Relaxed structures: Fm-3m ScS(100) on P63/mmc Ti2AlN(0001)

5 cells of ScS(100) on 9 of Ti2AlN(0001), with [001] along [1-100]; the film is strained by +2.9% and −1.0% in the plane and +0.0% along its normal. The learned potential PET-MAD placed the film on the substrate, for up to three pairs of terminations. DFT then relaxed up to 6 Å on each side of the interface, with the rest of the substrate held and the rest of the film rigid, and the same atoms of each slab alone.

The interface (18 Al, 18 N, 25 S, 25 Sc and 36 Ti atoms), relaxed in r2SCAN+rVV10:
122
Lattice="0 5.1531 0 -13.3881 -2.5765 0 0 0 38.4" pbc="T T F"
Al -10.412 -0.862 7.157
Al -7.437 -0.862 7.157
Al -11.899 1.715 7.157
Al -8.924 1.715 7.157
Al -5.949 1.715 7.157
Al -2.974 1.715 7.157
Al 0.001 1.715 7.157
Al -4.462 4.291 7.157
Al -1.486 4.291 7.157
Ti -11.901 -1.719 9.384
Ti -10.413 0.858 9.384
Ti -7.438 0.858 9.384
Ti -4.463 0.858 9.384
Ti -1.488 0.858 9.384
Ti -8.926 3.434 9.384
Ti -5.95 3.434 9.384
Ti -2.975 3.434 9.384
Ti 0 3.434 9.384
N -11.902 0.001 10.556
N -8.927 0.001 10.556
N -5.951 0.001 10.556
N -2.976 0.001 10.556
N -0.001 0.001 10.556
N -10.414 2.577 10.556
N -7.439 2.577 10.556
N -4.464 2.577 10.556
N -1.489 2.577 10.556
Ti -10.414 -0.859 11.717
Ti -7.439 -0.859 11.717
Ti -4.464 -0.859 11.717
Ti -11.902 1.718 11.717
Ti -8.926 1.718 11.717
Ti -5.951 1.718 11.717
Ti -2.976 1.718 11.717
Ti -0.001 1.718 11.717
Ti -1.488 4.294 11.717
Al -11.9 -1.718 13.923
Al -8.925 -1.718 13.923
Al -10.413 0.859 13.923
Al -7.438 0.859 13.923
Al -4.463 0.859 13.923
Al -1.488 0.859 13.923
Al -5.95 3.435 13.923
Al -2.975 3.435 13.923
Al 0 3.435 13.923
Ti -10.408 -0.86 16.144
Ti -2.979 1.717 16.144
Ti -7.438 -0.859 16.173
Ti -4.469 -0.85 16.152
Ti -11.905 1.725 16.152
Ti -8.917 1.726 16.151
Ti -5.948 1.718 16.172
Ti 0.001 1.715 16.173
Ti -1.483 4.301 16.153
N -11.902 0 17.323
N -8.912 -0.01 17.317
N -5.944 0.022 17.343
N -2.966 -0.006 17.295
N 0 0.022 17.332
N -10.422 2.571 17.293
N -7.444 2.599 17.343
N -4.477 2.567 17.316
N -1.487 2.579 17.324
Ti -10.407 0.838 18.417
Ti -2.985 3.414 18.422
Ti -11.897 -1.718 18.521
Ti -4.425 0.843 18.533
Ti -7.431 0.884 18.476
Ti -1.491 0.861 18.517
Ti -8.965 3.42 18.537
Ti -5.961 3.459 18.482
Ti -0.001 3.463 18.469
S -10.643 -0.582 20.523
S -2.706 1.997 20.53
S -5.302 -0.535 20.654
S -13.364 2.019 20.702
S -8.04 2.042 20.657
Sc -10.765 2.023 21.029
Sc -2.575 4.599 21.03
Sc -13.368 -0.57 21.06
Sc -7.957 -0.543 21.054
Sc -5.39 2.035 21.054
Sc -10.68 -0.561 23.316
Sc -5.341 -0.538 23.318
Sc -13.366 2.042 23.316
Sc -8.005 2.04 23.316
Sc -2.659 2.017 23.315
S -13.364 -0.542 23.539
S -8.015 -0.539 23.53
S -10.684 2.02 23.518
S -5.326 2.036 23.531
S -2.66 4.597 23.518
Sc -13.365 -0.546 26.054
S -10.687 -0.546 26.054
Sc -8.009 -0.546 26.054
S -5.332 -0.546 26.054
S -13.365 2.031 26.054
Sc -10.687 2.031 26.054
S -8.009 2.031 26.054
Sc -5.332 2.031 26.054
S -2.654 2.031 26.054
Sc -2.654 4.607 26.054
S -13.367 -0.551 28.593
S -8.011 -0.551 28.593
S -10.689 2.025 28.593
S -5.334 2.025 28.593
S -2.656 4.602 28.593
Sc -10.687 -0.551 28.673
Sc -5.332 -0.551 28.673
Sc -13.365 2.026 28.673
Sc -8.01 2.026 28.673
Sc -2.655 2.026 28.673
Sc -13.367 -0.549 31.05
Sc -8.012 -0.549 31.05
Sc -10.689 2.028 31.05
Sc -5.334 2.028 31.05
Sc -2.656 4.604 31.05
S -10.689 -0.549 31.348
S -5.333 -0.549 31.348
S -13.366 2.027 31.348
S -8.011 2.027 31.348
S -2.656 2.027 31.348

The strained slab of Fm-3m ScS(100) alone (25 S and 25 Sc atoms), relaxed in r2SCAN+rVV10:
50
Lattice="0 5.1531 0 -13.3881 -2.5765 0 0 0 24" pbc="T T F"
S -10.68 -0.501 6.657
S -5.325 -0.501 6.657
S -13.358 2.075 6.657
S -8.003 2.075 6.657
S -2.647 2.075 6.657
Sc -13.358 -0.501 6.988
Sc -8.003 -0.501 6.988
Sc -2.648 -0.501 6.988
Sc -10.681 2.075 6.988
Sc -5.325 2.075 6.988
Sc -10.68 -0.502 9.331
Sc -5.324 -0.502 9.331
Sc -13.357 2.075 9.331
Sc -8.002 2.075 9.331
Sc -2.647 2.075 9.331
S -13.357 -0.502 9.454
S -8.002 -0.502 9.454
S -2.647 -0.502 9.454
S -10.679 2.075 9.454
S -5.324 2.075 9.454
Sc -13.356 -0.499 12.003
S -10.678 -0.499 12.003
Sc -8.001 -0.499 12.003
S -5.323 -0.499 12.003
Sc -2.646 -0.499 12.003
S -13.356 2.077 12.003
Sc -10.678 2.077 12.003
S -8.001 2.077 12.003
Sc -5.323 2.077 12.003
S -2.646 2.077 12.003
S -13.358 -0.504 14.542
S -8.003 -0.504 14.542
S -2.648 -0.504 14.542
S -10.68 2.072 14.542
S -5.325 2.072 14.542
Sc -10.679 -0.504 14.621
Sc -5.324 -0.504 14.621
Sc -13.356 2.072 14.621
Sc -8.001 2.072 14.621
Sc -2.646 2.072 14.621
Sc -13.358 -0.502 16.998
Sc -8.003 -0.502 16.998
Sc -2.648 -0.502 16.998
Sc -10.681 2.075 16.998
Sc -5.325 2.075 16.998
S -10.68 -0.503 17.297
S -5.325 -0.503 17.297
S -13.358 2.074 17.297
S -8.002 2.074 17.297
S -2.647 2.074 17.297
